Relaxed structures from a DFT study of an O vacancy near the interface of amorphous Al2O3 on amorphous InGa3Zn2O8

They can include metastable forms and reference structures, such as a clean host or a free molecule. Learned potentials proposed many of the starting structures, and made any amorphous part.

A periodic cell (Al104Ga60In20O315Zn40), relaxed in HSE06:
539
Lattice="11 11 0 -11 11 0 0 0 25.3497" pbc="T T T"
Ga -2.62 3.922 0.218
O -3.121 9.36 0.193
O 7.878 9.352 0.236
O 0.3 9.885 0.245
Ga -2.614 14.909 0.19
O 0.295 20.896 0.289
In 2.54 3.9 0.419
In 2.554 14.894 0.378
O -5.368 7.188 0.711
O 5.616 7.187 0.69
Zn -3.447 11.309 0.66
Zn 7.541 11.294 0.696
Zn -7.394 11.678 0.683
Zn 3.603 11.671 0.673
Ga -1.4 9.067 0.883
Ga 5.554 16.234 0.936
Ga -1.399 20.073 0.933
Ga 3.481 7.333 0.984
Ga -5.437 16.233 0.96
Ga 3.442 18.328 0.991
O -2.033 5.473 1.129
O 3.706 5.462 1.131
O -2.046 16.475 1.088
O 3.7 16.46 1.105
In -0.007 6.183 1.203
O 1.539 7.702 1.156
O -5.181 14.192 1.208
O 5.8 14.164 1.196
In -0.024 17.179 1.203
O 1.519 18.706 1.171
O -1.936 13.813 1.514
O -2.018 2.843 1.601
Zn -0.072 2.877 1.65
Zn 0.013 13.877 1.62
O 0.355 0.997 1.737
O 3.324 10.093 1.732
O 0.407 11.98 1.683
O -7.993 13.308 1.683
O 2.979 13.305 1.665
Zn 1.478 9.665 1.848
O -7.695 10.133 1.777
Zn -9.529 9.677 1.895
O -1.985 10.521 2.093
O 9.007 10.522 2.16
O 6.297 11.328 2.197
O -4.675 11.377 2.161
O 0.77 4.477 2.3
O -1.111 7.783 2.285
O 0.757 15.505 2.345
O -1.099 18.775 2.323
Ga -4.922 13.107 2.634
Ga 6.047 13.074 2.614
O -7.054 7.813 2.749
Zn -2.691 17.355 2.731
O -4.992 5.501 2.767
Zn -2.681 6.393 2.753
O 3.961 7.796 2.778
O -4.989 16.521 2.797
Ga -0.66 11.357 3.049
O -3.725 7.997 3.065
O 7.286 7.963 3.119
Ga 10.322 11.378 3.139
Zn -2.173 14.518 3.246
Zn -2.33 3.638 3.286
Ga -5.363 7.288 3.277
Ga 5.641 7.288 3.379
In -3.671 10.01 3.414
Ga 2.834 13.017 3.449
O 0.408 9.818 3.548
Ga -7.119 9.897 3.494
Ga 3.88 9.853 3.451
In 7.315 9.978 3.467
Ga -8.139 13.028 3.467
O 0.413 20.843 3.603
O 0.966 6.735 3.859
Ga -0.282 8.076 3.916
O 4.655 13.532 3.856
O -6.306 13.553 3.894
Zn -6.207 15.585 3.92
Zn 4.807 15.572 3.908
O 1.03 17.789 3.94
Ga -0.26 19.088 3.949
Ga 1.267 4.827 4.037
O -3.67 13.421 3.951
O 7.274 13.409 3.951
O 2.898 11.347 4.113
Ga 1.295 15.884 4.067
O -8.109 11.379 4.165
O -0.971 12.786 4.168
O -2.169 16.149 4.19
O -1.005 1.808 4.298
O -2.32 5.214 4.294
Zn 2.809 7.129 4.328
O 5.447 9.701 4.387
O -5.512 9.814 4.356
Zn 2.894 18.183 4.379
O 1.763 2.97 4.55
O 1.753 13.956 4.566
O 3.109 5.207 4.663
O 3.135 16.212 4.671
O 2.986 8.91 5.024
O -2.384 10.631 4.952
O 8.602 10.637 4.988
O -5.812 7.241 5.112
O -7.91 8.962 5.069
Zn -9.336 10.299 5.145
Zn 1.617 10.324 5.077
O 5.191 7.186 5.213
Ga -2.656 12.461 5.231
Ga 8.297 12.481 5.23
O -1.012 7.999 5.567
Ga 5.473 13.429 5.568
Ga -5.479 13.469 5.61
O 5.89 15.237 5.621
O -5.011 15.291 5.614
O -0.949 19.029 5.623
Zn -0.14 13.842 5.709
O 0.495 4.713 5.766
O 0.562 15.727 5.805
Zn -0.341 2.939 5.859
Ga 4.63 8.826 5.991
Ga -6.127 8.936 5.991
O 6.634 12.136 6.144
In -2.989 15.739 6.052
In -3.215 4.962 6.196
O -4.303 12.219 6.215
O -2.028 13.811 6.374
Zn 4.82 16.914 6.397
O -2.267 2.839 6.502
In 2.403 3.906 6.471
Zn 4.979 5.825 6.496
Zn -0.288 6.342 6.548
In 2.468 14.902 6.515
Zn -0.222 17.364 6.542
In -2.081 9.411 6.66
In 9.096 9.524 6.725
O 0.612 10.373 6.661
O 4.029 13.421 6.736
O 0.615 21.284 6.717
O -6.938 13.576 6.762
O -4.141 9.065 7.039
O 4.563 10.417 7.007
O -6.36 10.528 7.031
O 1.289 7.143 7.349
O 7.092 9.112 7.3
O 0.924 2.533 7.441
O -1.824 5.699 7.447
Ga 6.336 10.782 7.413
O 1.007 13.518 7.433
O -1.883 16.812 7.36
O -4.686 5.989 7.639
Ga -4.539 10.864 7.57
O 1.3 18.064 7.554
O 3.475 5.224 7.711
Ga 0.792 8.823 7.702
Zn -9.562 11.661 7.737
Zn 1.552 11.667 7.68
O 3.655 16.108 7.723
O 4.263 8.018 7.788
O -6.765 8.06 7.755
Ga 0.88 19.775 7.836
O -4.777 16.761 8.038
O -2.542 11.017 8.104
O 8.804 11.244 8.087
O -0.948 8.789 8.374
Ga -6.62 12.925 8.441
Ga 4.42 12.876 8.442
In 8.014 13.209 8.492
In -3.272 13.671 8.495
O -0.874 19.909 8.52
Ga -7.103 9.802 8.607
Zn 2.691 6.907 8.712
Ga 3.866 9.757 8.676
O 6.1 12.133 8.722
Zn 2.914 17.738 8.699
In -4.873 7.792 8.787
O -7.944 11.776 8.845
O -4.994 12.21 8.836
In 6.169 7.768 8.877
O 2.042 9.412 8.889
O 3.122 11.68 8.872
Ga 5.41 15.805 8.909
Ga 4.861 4.982 8.998
O -8.898 9.462 8.972
O -3.913 3.971 9.055
Zn -1.848 16.25 9.149
Ga 0.341 2.753 9.223
Zn -2.275 5.136 9.222
Ga 0.335 13.755 9.176
O -1.379 3.217 9.544
O -5.485 9.715 9.606
O 0.126 11.869 9.584
O 4.452 14.263 9.634
O -1.333 14.365 9.575
O 0.242 0.873 9.672
O 5.467 9.664 9.679
Ga -1.592 11.002 9.735
O -6.59 14.333 9.691
Ga 9.578 10.957 9.787
O 1.592 14.944 9.849
O 1.567 3.954 9.892
O -6.149 6.267 9.935
O -3.251 7.314 9.942
Ga -1.532 7.921 9.883
O -3.141 18.244 9.982
Ga -1.463 18.969 9.988
O 4.618 6.452 10.076
O -1.003 6.236 10.343
Zn -9.068 11.028 10.342
Zn 1.785 10.993 10.281
O -0.711 17.349 10.319
O 1.917 6.955 10.626
Zn 6.277 11.239 10.59
Zn -4.739 11.29 10.617
O 8.199 12.019 10.571
O -2.826 12.085 10.621
Ga 3.055 14.301 10.82
O 2.304 17.893 10.758
Ga 3 3.337 10.915
O -1.268 9.502 10.924
O -1.224 20.522 11.036
In 0.628 5.4 11.209
O 2.875 9.81 11.313
In 0.839 16.394 11.258
O -8.014 9.833 11.39
O -8.599 12.723 11.543
O 2.375 12.703 11.468
In -1.884 2.607 11.693
Zn -3.267 6.32 11.721
In -1.826 13.639 11.682
Ga 4.281 17.395 11.71
Zn -3.2 17.321 11.771
Ga 4.379 6.398 11.887
Ga 2.109 8.291 11.893
O 3.5 15.634 12.038
Ga 2.209 19.333 11.985
O -0.066 3.547 12.084
O -2.852 4.467 12.143
O 3.54 4.665 12.089
O 5.286 12.019 12.08
O -5.714 12.066 12.117
O -0.022 14.601 12.104
O -2.842 15.471 12.139
O -5.035 6.939 12.366
O 6.046 6.946 12.431
Zn 3.619 11.155 12.478
Zn -7.335 11.172 12.59
O -0.738 1.055 12.835
Ga 1.04 1.5 12.831
Ga -1.219 9.108 12.786
O -0.714 12.099 12.817
Ga 1.065 12.53 12.813
O -2.584 7.866 12.924
Ga -1.157 20.124 12.889
O 3.409 7.503 13.02
O 0.551 8.325 12.986
O -2.517 18.862 12.971
O 0.612 19.336 13.02
O 3.466 18.485 13.065
O 0.647 5.636 13.308
O 0.712 16.664 13.346
Ga -4.806 12.879 13.448
Ga 6.161 12.852 13.43
Ga -4.345 8.249 13.507
O 1.957 11.054 13.533
Ga 6.735 8.26 13.579
O -9.05 11.042 13.555
O -2.966 13.134 13.64
O 8.006 13.104 13.618
O -5.006 14.687 13.71
O 5.973 14.662 13.709
Al -3.195 4.094 13.835
Al 0.125 4.054 13.847
Zn 4.116 4.122 13.812
O -4.485 10.043 13.794
O 6.569 10.051 13.815
Al -3.172 15.105 13.843
Zn 4.109 15.163 13.774
Al 0.161 15.082 13.87
O 1.353 2.788 14.046
O 1.379 13.799 14.045
Al 0.689 7.064 14.267
Al 0.73 18.085 14.32
O -1.321 10.038 14.376
O 9.711 10.03 14.478
O -1.487 4.015 14.601
Ga -1.564 11.965 14.566
Ga 9.426 11.95 14.596
O -1.465 15.064 14.605
O -3.509 5.612 14.799
O -3.505 16.621 14.808
Al -7.249 7.515 14.881
Al 3.711 7.519 14.873
O 4.194 5.725 15.027
O 4.201 16.712 15.046
O -5.224 7.618 15.108
O 5.776 7.623 15.117
O -7.596 9.323 15.135
O 3.375 9.315 15.126
O 5.514 12.365 15.145
Al -8.965 10.477 15.191
Al 2.017 10.485 15.17
O -5.472 12.374 15.152
O 2.064 6.816 15.291
O -0.691 7.289 15.299
Al -4.52 10.845 15.331
O 2.1 17.838 15.344
O -0.66 18.294 15.346
Al 6.474 10.852 15.351
O 3.307 3.44 15.532
O 3.311 14.443 15.531
Al -5.12 5.796 15.638
Al -5.127 16.805 15.641
Al -2.241 6.505 15.745
Al -2.218 17.499 15.742
Al 1.487 2.517 15.827
Al 1.508 13.527 15.823
O -0.444 1.914 15.884
O 0.827 4.295 15.879
Al 2.522 5.139 15.864
Al -1.051 9.011 15.85
O -2.92 11.377 15.911
O 8.068 11.391 15.928
O -0.448 12.926 15.864
O 0.845 15.306 15.88
Al 2.548 16.143 15.876
O 0.656 9.679 16.041
Al -1.024 20.001 15.975
O -2.706 8.241 16.102
O -8.678 11.97 16.07
O 2.314 11.967 16.063
O -2.709 19.222 16.111
O 0.707 20.654 16.063
Al -6.186 13.712 16.194
Al 4.814 13.713 16.184
Al -1.147 3.577 16.384
Al -1.15 14.578 16.384
O -5.227 9.811 16.543
O 5.757 9.803 16.546
O -5.158 15.143 16.501
O 5.851 15.139 16.503
Al -4.374 8.226 16.748
Al 6.624 8.221 16.758
Al -6.889 9.371 16.775
Al 4.09 9.364 16.767
O -1.956 5.195 16.936
O -1.961 16.196 16.945
O -2.841 2.884 16.972
O 4.071 7.643 17.001
O -6.897 7.654 17.028
O -2.849 13.885 16.959
O -4.246 6.387 17.176
O -4.268 17.382 17.191
Al -3.622 4.432 17.368
Al -3.628 15.435 17.369
Al -2.954 12.221 17.475
Al 8.043 12.225 17.492
O 2.634 5.304 17.607
O 2.918 10.203 17.649
O 2.65 16.307 17.62
O -8.054 10.213 17.663
O -6.617 12.958 17.684
O 4.385 12.951 17.677
O 1.621 2.583 17.779
Al 1.157 9.632 17.783
O 1.624 13.587 17.776
Al 1.202 20.631 17.792
Al -8.242 12.043 17.929
Al 2.754 12.034 17.922
Al 2.914 6.975 18.146
O -0.729 20.13 18.116
O -0.59 3.491 18.2
O 1.471 7.966 18.231
O -0.708 9.137 18.184
O -0.594 14.49 18.196
Al 2.931 17.979 18.155
O -4.376 11.629 18.34
O 6.622 11.621 18.342
Al 1.276 15.349 18.35
O 1.479 18.969 18.258
Al 1.264 4.348 18.352
Al 0.013 1.825 18.54
O -4.076 8.541 18.478
O 6.925 8.537 18.485
O -1.549 11.843 18.483
O 9.456 11.84 18.485
Al 0.013 12.827 18.541
O 0.208 5.75 18.608
O -10.021 11.228 18.59
O 0.978 11.239 18.589
O 0.21 16.744 18.604
Al -3.663 6.844 18.94
Al -3.663 17.837 18.944
Al -1.448 5.078 18.956
Al -0.171 7.461 18.97
Al -1.448 16.073 18.955
Al -0.164 18.447 18.973
O -3.405 4.792 19.088
O -1.921 6.875 19.089
O -3.404 15.791 19.09
O -1.918 17.875 19.092
Al -5.777 12.56 19.221
Al 5.224 12.554 19.218
Al 9.563 10.276 19.345
Al -4.532 10.069 19.397
Al 6.467 10.062 19.412
Al -1.445 10.285 19.361
O -6.195 9.368 19.637
O 4.794 9.366 19.621
O -7.523 11.947 19.682
O 3.482 11.938 19.675
O 3.549 6.8 19.764
O 3.56 17.806 19.774
O 1.976 4.255 20.07
O -4.945 6.447 20.102
O 6.047 6.442 20.1
O -4.948 13.914 20.136
O 6.057 13.912 20.136
O 1.992 15.259 20.066
O -2.943 10.107 20.225
O 8.071 10.105 20.218
O 0.57 1.913 20.251
O 0.573 12.922 20.252
Al -9.912 11.168 20.48
Al 1.08 11.173 20.479
Al -4.77 15.701 20.529
Al 6.243 15.703 20.526
Al -5.999 7.846 20.626
Al 4.994 7.843 20.61
O 2.18 9.749 20.588
O -8.807 9.75 20.595
O -5.203 11.467 20.626
O 5.81 11.465 20.626
O -1.126 4.705 20.674
O 0.271 7.506 20.688
Al -7.13 10.478 20.678
Al 3.858 10.465 20.668
O -1.123 15.709 20.678
O 0.272 18.504 20.691
Al 3.035 5.502 20.817
O -0.473 10.369 20.792
Al 3.044 16.506 20.822
O -0.458 21.342 20.776
Al 1.407 3.04 21.246
Al 1.425 14.044 21.239
O 4.455 4.599 21.389
O 4.468 15.604 21.392
Al 0.137 5.829 21.525
Al 1.816 8.155 21.524
O 6.344 8.633 21.546
Al -4.339 12.816 21.482
Al 6.678 12.815 21.475
Al 0.144 16.827 21.538
Al 1.822 19.158 21.532
O -4.655 8.619 21.581
O 1.893 6.258 21.918
O -7.311 8.211 21.878
O 3.686 8.212 21.864
Al -3.292 9.589 21.885
Al 7.716 9.584 21.876
O -2.661 13.351 21.949
O 1.902 17.267 21.921
O -3.722 4.876 22.033
O 8.352 13.348 21.97
O -3.724 15.881 22.029
Al -2.032 4.22 22.145
Al -2.047 15.209 22.128
O 2.794 13.448 22.247
O -9.894 11.415 22.275
O 1.112 11.418 22.276
O -8.224 13.456 22.263
O 0.506 3.988 22.386
O 0.542 15.009 22.378
O -6.993 10.938 22.483
O 4.015 10.928 22.47
Al -0.274 10.187 22.59
Al 4.243 14.38 22.649
Al -0.274 21.184 22.589
O -1.806 9.062 22.709
Al -6.775 14.392 22.664
O -1.803 20.058 22.707
O -1.13 6.028 22.759
O -3.797 11.117 22.839
O 7.214 11.104 22.838
O 5.725 13.439 22.841
O -5.289 13.455 22.843
O -1.115 17.028 22.78
O 0.918 8.836 23.025
Al -8.423 11.828 23.047
Al 2.591 11.823 23.031
O 0.915 19.839 23.038
Al -4.34 5.769 23.439
O -5.904 6.41 23.43
O 5.098 6.409 23.394
Al -2.453 12.389 23.447
Al -4.34 16.773 23.438
Al -1.664 7.475 23.526
Al -6.699 7.927 23.478
Al 4.307 7.926 23.462
Al -5.527 10.82 23.513
Al 5.481 10.815 23.5
Al 8.543 12.364 23.458
Al -1.659 18.478 23.538
O -1.664 3.762 23.938
O -0.961 11.486 23.862
O 10.04 11.472 23.873
O -1.655 14.733 23.904
O -3.332 7.113 24.02
Al 0.107 14.969 24.041
O -3.334 18.121 24.016
Al 0.103 3.96 24.06
O -5.524 9.156 24.129
O 5.489 9.151 24.113
O -6.881 14.487 24.424
O 4.134 14.478 24.407
O -8.022 8.036 24.64
O 2.99 8.029 24.627
O 2.186 11.538 24.682
O -8.833 11.551 24.701
O -4.293 4.584 24.827
Al 1.156 8.385 24.758
O -3.413 12.923 24.843
Al -5.227 13.598 24.768
Al 5.782 13.579 24.765
O -4.295 15.588 24.819
Al 1.143 19.401 24.779
O -5.817 11.867 24.899
O 5.19 11.852 24.897
O 7.598 12.899 24.864
O 0.992 5.146 24.989
O -0.637 7.696 24.959
Al -4.339 8.192 25.043
Al 6.664 8.195 25.046
O 0.616 13.593 25.024
O 0.983 16.145 24.999
O -0.647 18.714 24.979
O 0.573 2.589 25.065
Al 0.457 0.749 25.226
Al 0.473 11.746 25.185
